Relaxed surfaces of UMo2Li2O10 (P-1)

Miller indices refer to the conventional cell with roughly a = 5.3 Å, b = 5.8 Å, c = 8.3 Å, alpha = 108.3°, beta = 100.6°, gamma = 104.1°. A slab's termination, or an adsorbate's site, needn't be the most stable one. Unless it was free, the lattice is the bulk crystal's, which may come from another functional.

A (100) slab (4 Li, 4 Mo, 20 O and 2 U atoms), relaxed in r2SCAN with the first 10 atoms held:
30
Lattice="5.813 0 0 -2.5624 7.8336 0 0 0 25.1968" pbc="T T F"
O 3.214 4.833 9.891
O 2.248 1.773 9.955
O -0.74 2.607 10.371
O 1.419 7.153 10.399
Li 3.966 1.167 11.234
Li 1.028 2.253 11.465
O -0.079 0.812 12.328
O 1.012 4.1 12.3
O 2.746 1.647 12.744
O -0.783 6.42 12.807
Li 2.512 3.691 6.847
O 1.362 2.283 7.291
O 2.351 5.559 7.277
O 3.118 0.026 7.812
O 4.074 3.139 7.761
Mo 1.774 1.043 8.434
O -2.197 7.801 8.685
U 1.892 6.363 8.847
O 0.15 4.958 8.96
Mo -1.23 3.856 9.257
Mo -2.151 7.398 13.442
O 2.282 6.298 13.744
U 0.538 4.891 13.851
O 4.622 3.457 14.01
Mo 3.217 2.379 14.264
O 0.924 0.285 14.935
O 1.871 3.395 14.886
O 3.635 1.142 15.408
O 0.078 5.696 15.42
Li -0.074 7.563 15.85

A (100) slab (4 Li, 4 Mo, 20 O and 2 U atoms), relaxed in r2SCAN with the first 10 atoms held:
30
Lattice="5.813 0 0 -2.5624 7.8336 0 0 0 25.1968" pbc="T T F"
Li 2.512 3.691 6.847
O 1.362 2.283 7.291
O 2.351 5.559 7.278
O 3.118 0.026 7.813
O 4.074 3.139 7.762
Mo 1.774 1.043 8.435
O -2.197 7.801 8.685
U 1.892 6.363 8.847
O 0.15 4.958 8.96
Mo -1.23 3.856 9.258
O 3.227 4.855 9.893
O 2.238 1.771 9.957
O -0.738 2.597 10.362
O 1.423 7.154 10.402
Li 3.968 1.173 11.235
Li 1.028 2.24 11.466
O -0.076 0.819 12.309
O 0.986 4.074 12.294
O 2.772 1.63 12.775
O -0.855 6.344 12.786
Mo -2.184 7.38 13.414
O 2.213 6.328 13.712
U 0.515 4.871 13.845
O 4.63 3.424 14.064
Mo 3.212 2.36 14.303
O 0.908 0.25 14.909
O 1.864 3.392 14.89
O 0.062 5.682 15.414
O 3.599 1.127 15.462
Li -0.112 7.54 15.855

A (100) slab with H added as an adsorbate (1 H, 4 Li, 4 Mo, 20 O and 2 U atoms, net moment 1 μB), relaxed in r2SCAN with the first 10 atoms held:
31
Lattice="5.813 0 0 -2.5624 7.8336 0 0 0 25.1968" pbc="T T F"
Li 2.512 3.691 6.847
O 1.362 2.283 7.291
O 2.351 5.559 7.278
O 3.118 0.026 7.813
O 4.074 3.139 7.762
Mo 1.774 1.043 8.435
O -2.197 7.801 8.685
U 1.892 6.363 8.847
O 0.15 4.958 8.96
Mo -1.23 3.856 9.258
O 3.234 4.861 9.888
O 2.239 1.764 9.961
O -0.756 2.591 10.363
O 1.425 7.154 10.403
Li 3.987 1.159 11.239
Li 0.984 2.29 11.398
O 1.086 4.048 12.201
O 0.011 0.793 12.27
O 2.919 1.554 12.866
O -0.888 6.276 12.852
Mo -2.173 7.386 13.432
U 0.584 4.833 13.796
O 2.165 6.423 13.778
O -1.077 3.381 14.179
Mo 3.287 2.342 14.374
O 0.939 0.295 14.902
O 1.937 3.414 14.892
O 3.612 1.165 15.61
O 0.035 5.701 15.726
Li -0.113 7.574 15.886
H -0.356 5.066 16.335
